Relaxed point defects in Na5PS4Br2 (Amm2)

Each is one defect in a periodic cell, named by the atoms that it adds and removes. Nearby atoms may have rearranged, and its site needn't be the most stable one. Unless it was free, the lattice is the bulk crystal's, which may come from another functional.

One Na vacancy (Br12Na29P6S24, net moment 1 μB), relaxed in r2SCAN+rVV10:
71
Lattice="0 10.3246 0 0 -5.1623 -10.2319 -16.7468 -10.3246 0" pbc="T T T"
P -4.241 -5.151 -10.17
Na -0.191 4.615 -10.199
Na -6.051 -1.972 -10.112
Na -11.384 -11.712 -9.756
Br -16.583 -11.462 -9.735
S -14.277 -5.702 -9.165
Br -8.73 -2.256 -9.167
S -10.938 -5.545 -9.104
S -5.94 -5.23 -9.014
S -2.609 -4.808 -8.94
Na -14.746 -13.32 -8.649
Br -8.401 -8.653 -8.583
Br -0.068 2.29 -8.539
S -12.555 -9.357 -8.351
S -4.085 1.584 -8.243
S -4.489 -1.671 -7.835
S -12.503 -2.103 -7.171
Na -6.248 -7.406 -7.094
Na -16.645 -10.484 -7.003
Na -2.249 3.341 -7.038
Na -10.608 -7.537 -6.936
Na -10.058 -3.825 -6.912
Na -8.245 -0.417 -6.865
Na -14.48 -7.341 -6.836
P -4.236 0.098 -6.831
P -12.545 -10.437 -6.59
Na -2.38 -2.877 -6.615
Na -5.738 -3.901 -6.435
Br -16.365 -3.014 -6.101
Br -8.396 -6.183 -5.722
S -2.493 0.044 -5.723
S -5.817 0.474 -5.581
S -14.209 -10.013 -5.508
S -10.848 0.317 -5.548
Br -8.022 -2.585 -5.242
Br -0.024 3.272 -5.118
S -4.286 3.968 -5.038
S -12.541 -6.731 -4.796
S -11.835 -3.429 -4.585
S -3.995 -3.181 -4.248
Na -14.374 -2.092 -3.858
Na -2.426 2.286 -3.775
Na -0.173 5.645 -3.784
Na -6.236 2.573 -3.655
P -12.428 -5.136 -3.543
Na -8.413 -4.661 -3.35
Na -10.173 -1.345 -3.439
P -4.146 5.269 -3.436
Na -6.034 -1.314 -3.308
Na -11.036 -8.222 -3.079
Na -2.239 -1.134 -3.113
Na -14.77 -7.813 -3.024
Br -8.45 1.124 -2.833
S -14.196 -4.901 -2.594
S -2.501 4.796 -2.324
S -5.838 5.063 -2.264
S -10.897 -5.367 -2.177
Br -0.463 1.122 -2.16
Br -0.003 7.802 -2.041
Br -8.235 -2.316 -1.643
S -12.489 -1.511 -1.585
S -4.431 1.52 -1.329
S -3.987 -1.709 -1.016
S -12.782 1.759 -0.824
Na -2.163 2.691 -0.289
Na -14.561 -3.311 -0.203
Na -10.594 -3.019 -0.17
Na -6.061 -3.273 -0.074
P -12.61 -0.146 -0.058
Na -8.447 0.206 -0.131
Na -2.06 6.513 -0.128

One S vacancy (Br8Na20P4S15, charge +2), relaxed in r2SCAN+rVV10:
47
Lattice="-8.3734 0 6.8213 8.3734 0 6.8213 0 10.3246 6.8213" pbc="T T T"
Na -0.04 0.004 0.148
Na -2.193 2.013 3.191
Na -0.015 5.04 3.454
Na 2.205 2.259 3.601
Br -0.172 2.024 5.131
S -4.217 1.668 5.36
S 4.216 1.639 5.535
Na -2.275 3.385 6.7
Na 2.228 6.832 6.707
Na 2.229 3.038 6.796
Na -2.183 7.242 6.786
S -2.852 0.003 7.965
Br -0.063 3.185 8.462
Br 0.14 7.451 8.491
S -4.2 3.441 8.875
S 4.202 3.588 8.91
S -4.186 6.724 8.898
S 4.168 6.874 8.87
Na 2.176 2.031 9.977
Na -2.205 8.282 10.011
P -4.192 5.08 10.118
P 4.185 5.24 10.12
Na -2.153 2.296 10.317
Na -0.004 5.279 10.288
Na 2.204 8.057 10.424
S -5.848 5.055 11.335
S -2.535 5.07 11.33
S 2.532 5.261 11.34
S 5.838 5.271 11.335
Br 0.163 2.045 11.904
Br -0.177 8.298 11.953
S -4.219 8.646 12.184
S 4.212 8.681 12.353
P -3.764 10.32 13.08
Na 2.236 3.495 13.539
Na -2.278 6.948 13.526
Na -2.184 3.094 13.6
Na 2.222 7.283 13.614
P 4.18 10.321 13.572
Na -0.065 10.323 13.859
S 2.502 10.321 14.763
S 5.812 10.317 14.815
Br 0.14 2.862 15.312
Br -0.066 7.141 15.283
Na 2.174 8.284 16.804
Na -2.164 8.035 17.136
Br 0.156 8.295 18.728

One S vacancy (Br8Na20P4S15), relaxed in r2SCAN+rVV10:
47
Lattice="-8.3734 0 6.8213 8.3734 0 6.8213 0 10.3246 6.8213" pbc="T T T"
Na 0.14 0.004 0.185
Na -2.321 1.94 3.355
Na 2.276 2.263 3.513
Na -0.045 5.019 3.455
Br -0.037 2.042 5.068
S -4.241 1.63 5.429
S 4.22 1.633 5.521
Na 2.336 6.982 6.606
Na -2.288 3.006 6.726
Na -2.166 7.199 6.735
Na 2.261 3.068 6.8
Na -0.119 0.009 6.987
Br -0.01 3.214 8.446
Br 0.165 7.454 8.433
S -4.14 3.495 8.887
S 4.206 3.56 8.901
S -4.172 6.753 8.892
S 4.223 6.823 8.879
Na -2.238 1.923 10.094
Na 2.273 1.982 10.144
P -4.167 5.122 10.137
P 4.205 5.2 10.133
Na -2.331 8.375 10.181
Na -0.045 5.292 10.273
Na 2.273 8.057 10.333
S -5.858 5.043 11.312
S 2.514 5.271 11.31
S -2.546 5.175 11.38
S 5.826 5.171 11.377
Br 0.003 1.992 11.832
Br -0.037 8.299 11.891
S -4.251 8.688 12.25
S 4.223 8.684 12.347
Na 2.348 3.334 13.43
Na -2.18 3.133 13.549
Na -2.282 7.345 13.554
Na 2.251 7.255 13.614
P -4.473 10.32 13.568
P 4.202 10.322 13.576
S -2.708 10.315 14.788
S 2.518 10.318 14.755
S 5.856 10.322 14.786
Br 0.169 2.867 15.25
Br -0.011 7.102 15.269
Na -2.241 8.378 16.928
Na 2.277 8.33 16.961
Br 0.01 8.335 18.657

One S vacancy (Br8Na20P4S15, charge +1, atomic moments summing to 0.5 μB), loosely relaxed in r2SCAN+rVV10:
47
Lattice="-8.3734 0 6.8213 8.3734 0 6.8213 0 10.3246 6.8213" pbc="T T T"
Na -2.152 2.272 3.338
Br 0.121 1.71 4.974
S -4.184 1.533 5.386
Na -2.198 2.966 6.638
Na 2.223 2.911 6.691
Na -2.315 6.957 6.726
P -4.185 0.022 6.768
Na 2.249 6.869 6.79
Na 0.016 10.012 6.925
P 4.186 0.017 7.012
S -5.847 0.158 7.972
S -2.525 0.164 7.972
S 2.487 0.167 8.1
S 5.886 0.183 8.095
Br 0.045 3.491 8.327
Br -0.066 7.458 8.427
S -4.18 3.57 8.779
S 4.188 3.552 8.814
S 4.183 6.838 9.035
S -4.192 6.84 9.097
Na -6.316 2.313 9.889
Na -2.042 2.321 9.888
P 4.186 5.118 10.148
Na 2.207 8.51 10.085
Na 2.156 2.27 10.16
P -4.187 5.081 10.158
Na -0.02 5.465 10.344
Na -2.287 8.512 10.288
S -5.829 4.891 11.384
S -2.541 4.905 11.381
S 2.529 5.011 11.357
S 5.847 5.02 11.352
Br -0.115 1.713 11.796
Br 0.029 8.007 11.854
S 4.191 8.877 12.423
S -4.184 8.593 12.521
Na -2.222 2.919 13.513
Na 2.207 2.961 13.463
Na 2.313 6.962 13.549
Na -2.256 6.869 13.61
Na -0.018 10.011 13.747
Br -0.036 3.484 15.151
Br 0.054 7.453 15.247
Na -2.208 8.509 16.905
Na 2.291 8.516 17.115
Na 0.027 5.462 17.165
Br -0.023 8.005 18.674
